Relaxed structures: amorphous Pb31Ti29Bi21La19 oxide

A learned potential made each cell by melting and quenching, and DFT then relaxed it at 0 K.

A cell of the glass, with its volume free (Bi8La8O61Pb13Ti12), relaxed in r2SCAN+rVV10:
102
Lattice="11.9133 0 0 0 11.9133 0 0 0 11.9133" pbc="T T T"
O 3.274 1.106 0.027
O 11.114 4.134 0.403
O 8.682 0.992 0.485
O 7.967 7.951 0.611
Pb 5.898 0.8 0.767
Ti 1.725 1.511 0.827
O 10.864 7.184 1.136
Pb 3.959 4.238 1.239
O 8.501 5.61 1.276
La 9.125 3.317 1.39
La 0.631 5.365 1.505
O 6.999 10.777 1.507
O 6.61 2.769 1.669
O 1.995 3.11 1.657
Bi 11.778 9.161 1.698
Ti 9.19 7.249 1.807
O 1.34 7.656 2.229
O 1.663 0.569 2.412
O 9.738 9.272 2.532
O 10.46 1.562 2.614
La 9.054 11.703 2.62
O 2.77 5.479 2.737
Pb 2.717 10.337 2.826
O 4.944 1.049 2.901
Pb 6.614 5.996 3.131
O 10.923 4.337 3.289
Ti 6.389 2.717 3.446
O 5.055 4.219 3.542
O 7.736 4.051 3.595
O 8.931 6.872 3.639
Ti 2.411 6.981 3.626
O 0.622 9.973 3.561
O 3.539 8.383 3.715
O 7.523 1.236 3.89
Bi 11.642 2.481 4.008
Pb 5.767 11.264 4.13
La 2.946 1.532 4.218
O 3.516 11.199 4.845
Pb 9.419 5.025 4.854
O 1.062 6.936 4.934
Pb 8.888 8.953 4.975
O 9.146 11.437 5.012
O 5.056 2.394 5.115
Ti 4.28 4.387 5.284
O 3.716 6.173 5.325
O 2.63 3.699 5.452
O 6.617 6.181 5.504
Pb 4.919 8.143 5.542
O 10.28 2.079 5.604
Pb 0.843 9.044 5.652
Ti 8.112 0.865 5.809
O 10.676 9.383 6.076
O 1.432 0.784 6.183
O 6.448 0.267 6.305
O 7.504 2.652 6.294
Ti 5.726 2.231 6.848
La 11.021 11.711 6.828
O 9.094 7.024 6.895
O 4.988 4.072 6.999
O 11.308 5.087 7.028
La 1.822 5.923 6.95
Ti 7.306 6.609 7.099
O 3.382 8.388 7.262
La 2.919 10.978 7.324
O 8.963 0.684 7.498
O 4.178 1.258 7.491
Pb 9.458 3.05 7.502
O 6.399 8.081 7.597
Bi 1.683 2.257 7.751
Ti 10.638 6.502 7.863
O 0.272 7.499 7.851
O 7.05 5.369 8.418
O 0.679 10.687 8.379
O 11.726 1.513 8.512
Bi 6.879 10.352 8.56
O 6.137 2.644 8.786
O 3.807 5.855 8.764
O 4.757 10.486 8.863
Ti 5.495 4.394 8.975
O 1.312 4.757 9.072
Bi 4.382 8.037 9.118
O 2.299 0.722 9.185
O 10.049 6.092 9.524
Bi 4.382 1.281 9.724
O 3.7 3.328 9.691
Pb 0.292 8.946 9.75
Ti 2.782 4.897 10.015
O 2.523 8.684 10.039
Ti 0.333 0.256 10.065
Pb 11.019 3.899 10.202
O 7.009 8.981 10.195
O 10.504 11.629 10.154
O 7.217 11.709 10.233
Bi 8.846 1.213 10.305
O 5.712 5.016 10.626
La 7.934 5.869 10.828
O 8.686 3.71 10.951
O 1.15 10.886 11.207
O 0.455 1.598 11.336
Pb 3.233 10.353 11.383
O 2.415 5.381 11.696
Bi 8.123 9.937 11.753

A cell of the glass, with its volume free (Bi9La7O60Pb12Ti12), relaxed in r2SCAN+rVV10:
100
Lattice="11.738 0 0 0 11.738 0 0 0 11.738" pbc="T T T"
Ti 6.594 7.284 0.119
O 1.467 7.889 0.301
O 7.367 1.311 0.392
O 7.479 8.914 0.364
O 10.423 1.24 0.683
O 5.733 3.926 0.868
Ti -0.001 2.584 1.064
Bi 3.413 8.67 1.096
O 9.213 10.852 1.208
O 8.14 3.818 1.444
O 5.516 6.494 1.392
O 8.047 6.478 1.381
Ti 11.159 11.434 1.511
O 11.047 5.934 1.65
O 11.449 9.562 1.597
Pb 1.52 5.737 1.713
Pb 3.389 1.844 1.825
Bi 9.192 8.767 1.766
O 3.446 10.749 1.827
Ti 6.831 5.131 1.905
Pb 5.753 11.123 1.932
O 0.866 0.808 2.037
O 1.443 3.377 2.119
La 8.591 1.574 2.616
O 10.643 2.977 2.609
O 5.527 1.381 2.762
O 2.206 8.364 3.095
O 10.555 11.734 3.383
Pb 10.467 5.062 3.556
Pb 4.126 4.789 3.65
O 6.503 5.105 3.7
O 8.239 9.318 3.778
O 2.957 1.326 3.943
Pb 0.685 2.03 3.978
O 5.227 10.386 4.143
O 0.833 5.983 4.234
La 2.71 10.616 4.21
O 7.469 0.14 4.274
O 8.162 2.976 4.532
Ti 1.307 7.712 4.511
O 11.514 8.724 4.624
Ti 6.966 10.187 4.78
La 5.257 1.13 5.055
Pb 8.239 7.134 5.051
Bi 10.556 10.544 5.129
O 5.03 3.446 5.165
Ti 6.886 3.936 5.311
O 3.736 5.905 5.447
O 0.743 11.382 5.638
O 6.545 8.455 5.797
O 2.419 8.588 5.771
O 7.429 5.341 6.322
O 3.569 11.602 6.26
O 7.233 10.81 6.623
La 4.524 7.637 6.739
O 6.781 2.619 6.848
Pb 2.013 1.242 6.947
Pb 8.687 1.486 6.855
O 8.939 8.275 6.869
Bi 3.357 4.501 7.165
Ti 7.488 9.25 7.55
Bi 1.574 9.741 7.737
Bi 10.997 5.003 7.818
O 2.024 6.032 7.761
O 9.469 3.443 7.933
O 4.927 5.499 8.144
O 3.45 9.036 8.379
O 6 8.625 8.454
La 7.364 4.664 8.603
Pb 5.725 1.269 8.755
O 0.338 3.429 8.751
O 1.816 11.646 8.764
O 9.27 6.083 8.92
Bi 10.161 8.083 8.897
O 7.912 0.947 9.032
O 8.539 9.619 9.068
O 3.049 3.268 9.395
O 11.646 6.208 9.619
O 0.7 8.899 9.633
Bi 1.925 6.871 9.791
Ti 4.749 9.363 9.784
Pb 10.117 2.115 9.858
O 6.016 3.095 10.086
Ti 1.462 3.511 10.233
O 5.624 10.898 10.172
O 8.583 3.595 10.578
Pb 4.55 4.82 10.684
O 7.072 6.012 10.674
Bi 2.347 0.048 10.857
O 3.174 9.724 10.907
La 7.95 11.025 10.867
O 5.068 8.029 10.984
O 1.965 5.039 11.138
O 10.259 8.282 11.189
O 1.31 2.026 11.306
O 11.254 3.733 11.464
La 9.698 5.553 11.492
Ti 0.179 9.076 11.54
O 0.456 10.981 11.457
Ti 7.152 3.012 11.662

A cell of the glass, with its volume free (Bi8La8O58Pb12Ti11), relaxed in r2SCAN+rVV10:
97
Lattice="11.7275 0 0 0 11.7275 0 0 0 11.7275" pbc="T T T"
Ti 9.909 5.834 0.152
O 7.494 10.551 0.198
La 2.73 8.566 0.466
Ti 7.632 4.095 0.678
Ti 5.532 6.356 0.677
O 2.96 10.923 0.815
O 5.191 0.635 1.023
La 1.674 4.67 1.025
Bi 4.718 3.061 1.155
O 10 7.258 1.316
O 9.352 4.414 1.399
O 11.551 10.691 1.365
O 7.2 6.086 1.472
La 7.746 8.472 1.456
O 5.142 7.893 1.6
Pb 7.437 0.542 1.687
Pb 1.408 0.584 1.801
O 4.37 5.338 1.826
O 1.885 6.817 1.96
O 6.83 3.588 2.292
O 2.878 2.956 2.536
O 9.085 10.031 2.572
O 0.163 4.609 2.772
O 2.785 9.126 2.906
O 6.585 10.339 3.101
Ti 10.699 10.626 3.063
Pb 11.427 6.888 3.215
Pb 4.388 11.096 3.172
Bi 10.262 3.493 3.266
Bi 3.564 7.014 3.3
O 10.939 0.596 3.767
La 7.093 5.471 3.79
O 7.743 7.847 3.812
O 11.698 9.415 3.937
O 1.934 11.461 3.91
O 9.288 5.061 4.27
Ti 7.672 9.593 4.359
Bi 3.573 3.592 4.483
Ti 1.954 9.597 4.538
O 2.599 5.412 4.592
O 1.534 7.761 5.027
O 9.143 10.58 5.102
O 5.01 0.656 5.321
Pb 9.144 1.143 5.309
O 5.273 5.808 5.502
O 3.596 9.338 5.459
O 6.761 3.276 5.571
O 2.047 2.906 5.746
O 11.085 3.233 5.674
La 0.845 0.818 5.755
O 6.771 9.617 5.941
Ti 6.048 1.733 6.302
Pb 11.465 8.434 6.282
O 1.031 10.227 6.298
La 3.129 6.984 6.589
Pb 9.487 4.466 6.665
Ti 0.894 3.974 6.919
Pb 4.872 10.511 6.872
O 10.452 0.489 7.045
O 7.315 0.688 7.06
Pb 6.135 4.825 7.144
Pb 8.578 10.337 7.349
O 2.573 0.453 7.44
O 11.404 5.336 7.374
O 2.301 4.955 7.733
O 5.213 2.498 7.794
O 1.35 7.918 7.884
O 0.706 2.614 8.12
O 9.154 2.832 8.377
O 4.764 7.587 8.385
Bi 2.987 2.065 8.63
Pb 1.743 10.158 8.648
Bi 10.584 1.306 8.985
O 6.814 9.476 9.173
La 0.382 6.474 9.42
Pb 8.12 6.707 9.368
La 7.206 2.355 9.457
O 11.363 10.72 9.478
O 8.551 0.244 9.592
Bi 3.853 5.125 9.905
Ti 5.392 8.331 9.879
O 5.84 0.413 10.121
Ti 7.186 10.95 10.205
O 3.073 0.745 10.342
O 9.994 7.271 10.342
O 2.144 5.952 10.722
O 4.442 9.74 10.66
O 8.481 5.065 10.828
O 0.814 8.546 10.931
O 4.388 7.001 10.973
O 6.792 7.535 10.968
Bi 10.775 9.577 11.198
O 3.269 3.522 11.254
Ti 4.234 11.543 11.317
O 5.873 4.568 11.407
O 11.457 5.126 11.429
O 7.67 2.4 11.7

A cell of the glass, with its volume free (Bi9La7O61Pb13Ti12), relaxed in r2SCAN+rVV10:
102
Lattice="11.9003 0 0 0 11.9003 0 0 0 11.9003" pbc="T T T"
O 8.48 1.789 0.191
Ti 3.59 7.199 0.2
O 0.594 3.408 0.262
O 5.957 11.85 0.251
O 9.475 10.671 0.363
O 5.19 6.467 0.652
O 10.353 5.933 0.757
O 3.52 8.935 0.799
O 6.207 9.224 0.895
Ti 4.795 10.422 0.916
Bi 1.441 1.386 0.96
O 3.137 11.753 0.994
O 3.59 2.443 1.086
Ti 9.04 7.153 1.099
O 0.44 9.709 1.146
O 11.259 0.42 1.328
O 2.545 6.201 1.355
La 0.385 7.256 1.451
Ti 10.769 10.551 1.69
Pb 7.639 0.493 1.819
Bi 6.644 4.01 1.945
O 10.045 8.405 1.945
Pb 10.746 3.811 2.09
O 7.756 6.394 2.137
Ti 4.347 1.045 2.204
O 5.968 1.983 2.436
Pb 5.843 7.482 2.516
O 5.017 11.15 2.57
Pb 3.016 4.504 2.674
O 5.238 4.93 3.158
O 8.237 3.561 3.323
O 0.187 5.293 3.264
O 10.444 10.87 3.461
Pb 2.337 9.353 3.632
O 3.436 1.365 3.683
O 0.739 7.831 3.696
O 10.807 2.659 4.279
Pb 10.154 8.685 4.486
O 2.671 5.999 4.552
Ti 0.866 6.177 4.69
Ti 9.143 3.053 4.821
La 11.429 0.416 5.107
O 1.2 10.734 5.059
Bi 3.473 2.809 5.414
O 8.257 7.73 5.463
O 8.711 1.491 5.614
Bi 7.247 5.797 5.558
Pb 3.331 11.48 5.706
O 2.851 8.744 5.82
O 9.013 4.588 5.909
O 11.574 7.254 5.904
O 1.96 1.456 6.005
Pb 4.121 6.955 6.015
O 0.873 4.982 6.333
O 5.477 4.5 6.412
O 10.436 10.33 6.593
O 4.976 1.772 6.654
La 1.017 9.243 7.147
La 7.147 0.751 7.246
Bi 10.831 6.004 7.403
O 11.492 0.719 7.545
Bi 7.876 8.552 7.512
O 3.158 3.415 7.648
O 6.973 6.604 7.574
O 2.848 6.342 7.739
Ti 5.336 3.432 7.781
O 2.569 11.175 7.804
Pb 10.194 2.619 7.872
Ti 1.919 4.707 7.879
O 7.048 2.765 8.215
Ti 10.376 11.118 8.206
O 9.606 7.6 8.269
La 1.75 1.293 8.493
O 9.134 0.649 8.628
O 0.514 3.5 8.623
Pb 4.457 9.861 8.598
O 0.39 7.073 8.664
O 2.429 8.866 9.067
O 6.069 0.082 9.22
O 11.806 10.41 9.182
O 5.123 4.396 9.313
O 9.188 10.039 9.319
O 6.527 8.664 9.445
Ti 2.201 7.071 9.534
O 2.001 5.102 9.815
O 3.586 1.689 9.998
Pb 6.28 6.476 10.021
O 10.233 2.92 10.132
Pb 10.624 8.431 10.126
O 3.986 7.019 10.269
Pb 7.735 3.311 10.535
Bi 11.768 4.476 10.504
Ti 5.11 0.636 10.592
O 4.164 10.759 10.668
O 0.96 0.63 10.913
Bi 3.933 3.573 10.98
Bi 7.553 9.847 11.006
La 10.263 0.733 11.092
La 1.844 10.197 11.121
O 5.766 2.385 11.156
O 1.606 7.592 11.239
O 8.468 7.893 11.419

A cell of the glass, with its volume free (Bi8La8O58Pb12Ti11), relaxed in r2SCAN+rVV10:
97
Lattice="11.8244 0 0 0 11.8244 0 0 0 11.8244" pbc="T T T"
Bi 6.838 2.137 0.107
Ti 3.925 4.256 0.062
O 11.581 7.974 0.227
O 3.788 6.09 0.438
O 8.664 6.189 0.409
La 2.58 0.283 0.771
O 3.294 2.605 0.928
O 8.439 3.258 0.856
O 2.676 8.87 0.861
Pb 9.41 8.119 1.012
O 0.721 1.701 1.142
O 5.527 4.029 1.082
Ti 0.864 8.95 1.328
Ti 1.272 3.397 1.351
O 0.659 10.691 1.387
O 11.387 4.189 1.637
O 6.223 1.238 2.019
La 7.345 5.328 2.041
O 5.152 10.198 2.346
O 6.288 7.336 2.635
Pb 10.09 2.151 2.805
O 2.086 3.852 2.979
Pb 2.643 6.198 2.979
O 9.4 7.194 3.076
O 1.05 8.457 3.094
Pb 7.241 9.311 3.081
Ti 5.384 11.808 3.099
O 3.663 0.545 3.162
La 4.511 3.064 3.166
Bi 2.93 9.645 3.447
O 9.168 4.119 3.579
O 4.695 5.385 3.571
Pb 10.958 5.602 3.571
O 3.853 7.901 4.271
O 11.734 2.834 4.414
O 6.633 3.241 4.396
Ti 5.61 6.846 4.379
O 7.252 5.857 4.708
O 9.25 1.175 4.793
Ti 1.583 3.571 4.95
O 5.675 11.555 4.875
Ti 7.988 4.183 5.021
O 6.533 8.481 5.009
O 3.07 2.556 5.111
O 8.995 9.929 5.068
O 1.769 5.408 5.203
O 2.314 10.17 5.448
La 8.772 7.562 5.618
Ti 9.439 11.49 5.781
La 3.456 0.407 5.956
Pb 0.256 9.32 5.986
O 9.731 5.475 6.134
O 5.058 6.44 6.236
O 11.212 11.523 6.26
Pb 10.729 2.359 6.357
Bi 3.303 7.61 6.52
O 8.331 3.358 6.651
O 0.99 3.533 6.765
Bi 6.786 1.76 6.851
La 6.474 10.033 6.948
O 0.588 7.127 7.142
Ti 1.224 5.41 7.223
O 8.375 11.723 7.275
O 5.173 3.15 7.491
O 7.917 8.36 7.521
O 5.157 0.217 7.576
O 4.392 9.103 7.61
O 2.891 5.676 7.815
O 2.516 0.262 8.083
Bi 9.409 4.858 8.179
Bi 5.169 5.122 8.209
O 0.734 9.766 8.295
Bi 0.306 0.039 8.508
O 7.397 5.515 8.462
O 0.328 5.156 8.9
O 7.274 1.658 9.001
O 9.787 6.82 9.104
Pb 4.45 1.553 9.266
La 3.177 10.088 9.281
O 7.058 10.539 9.421
Ti 8.22 0.097 9.463
Pb 7.712 7.543 9.533
La 0.08 7.564 9.472
O 10.094 11.494 9.619
Pb 1.267 3.263 9.692
O 2.343 7.876 10.076
O 4.423 4.049 10.232
O 11.134 2.37 10.488
O 1.053 11.71 10.617
O 4.834 8.586 10.757
O 4.23 11.43 10.991
O 8.148 0.478 11.304
Bi 10.952 0.517 11.524
Ti 3.474 7.706 11.462
Pb 6.129 10.288 11.543
Pb 10.097 4.418 11.553
O 1.795 4.337 11.676

A cell of the glass, with its volume free (Bi8La8O61Pb13Ti12), relaxed in r2SCAN+rVV10:
102
Lattice="11.8207 0 0 0 11.8207 0 0 0 11.8207" pbc="T T T"
Ti 6.728 4.35 0.065
O 2.815 5.034 0.265
La 8.863 7.053 0.412
O 10.243 0.311 0.457
O 8.323 3.316 0.698
O 0.812 7.292 0.739
Pb 7.418 1.321 0.964
Bi 11.8 9.342 1.176
O 3.073 2.375 1.283
Ti 10.892 3.672 1.279
O 7.139 5.396 1.571
Pb 6.172 9.812 1.61
O 10.137 5.261 1.7
Ti 2.868 4.094 1.844
O 4.115 8.908 1.81
Pb 2.981 0.125 1.868
O 0.759 4.168 1.883
O 4.615 4.512 2.233
O 10.542 7.993 2.198
O 0.758 0.54 2.273
O 10.276 2.3 2.357
Ti 10.816 0.463 2.526
O 7.822 8.243 2.485
Bi 0.259 6.323 2.644
O 10.241 10.487 2.712
O 1.293 9.251 2.928
O 7.012 2.159 2.999
Bi 8.305 3.991 2.975
Pb 5.685 6.364 3.008
O 2.545 6.571 2.978
Ti 2.913 8.39 3.093
Ti 9.225 8.67 3.484
O 5.923 10.87 3.613
O 3.511 0.968 3.866
O 2.652 3.773 3.907
La 4.998 2.885 4.078
O 6.608 4.741 4.262
O 10.948 0.692 4.393
La 1.427 1.798 4.447
Pb 7.577 0.126 4.552
O 9.607 7.132 4.557
O 3.555 8.785 4.688
O 8.535 9.732 4.803
Pb 11.565 10.32 5.125
O 9.746 4.194 5.223
Pb 2.597 5.599 5.329
O 0.356 5.861 5.353
La 4.227 10.958 5.369
Ti 10.395 5.839 5.638
O 1.7 11.35 5.59
O 5.848 1.194 5.713
Pb 7.388 8.504 6.349
La 10.085 2.016 6.447
Bi 7.287 4.894 6.543
O 0.645 2.271 6.569
O 5.3 3.747 6.554
O 3.472 1.189 6.929
O 5.79 9.94 6.905
O 10.907 11.478 7.052
O 2.497 4.154 7.165
Ti 5.06 1.852 7.256
O 9.767 6.098 7.356
O 8.516 0.651 7.587
Pb 1.502 0.183 7.68
O 8.255 3.365 7.666
O 8.867 9.538 7.661
Ti 1.065 3.464 8.073
Pb 3.38 8.052 8.096
O 6.26 5.826 8.217
Ti 9.517 11.1 8.189
O 5.795 0.646 8.515
Bi 4.329 4.803 8.472
O 10.96 2.5 8.651
O 0.282 4.988 8.687
O 3.535 10.213 8.702
Pb 10.345 7.869 8.776
O 4.993 2.906 8.976
Bi 5.799 10.378 9.127
Pb 7.558 1.791 9.324
La 9.812 4.485 9.339
O 1.881 2.714 9.52
O 8.206 7.562 9.464
O 5.022 7.834 9.581
O 10.762 11.111 9.742
Ti 6.688 6.78 9.932
O 2.445 7.01 9.986
O 8.168 11.266 10.001
La 0.061 1.374 10.568
O 7.823 5.177 10.638
O 10.552 6.424 10.564
La 3.886 1.831 10.794
O 5.283 5.272 10.793
Bi 0.881 5.729 10.864
Pb 2.927 10.168 10.918
O 4.775 11.394 11.025
O 2.001 0.335 11.099
Ti 9.553 10.891 11.105
O 11.064 3.45 11.333
Bi 4.044 6.88 11.572
O 6.568 7.487 11.649
O 9.724 9.214 11.665
O 5.893 2.679 11.806
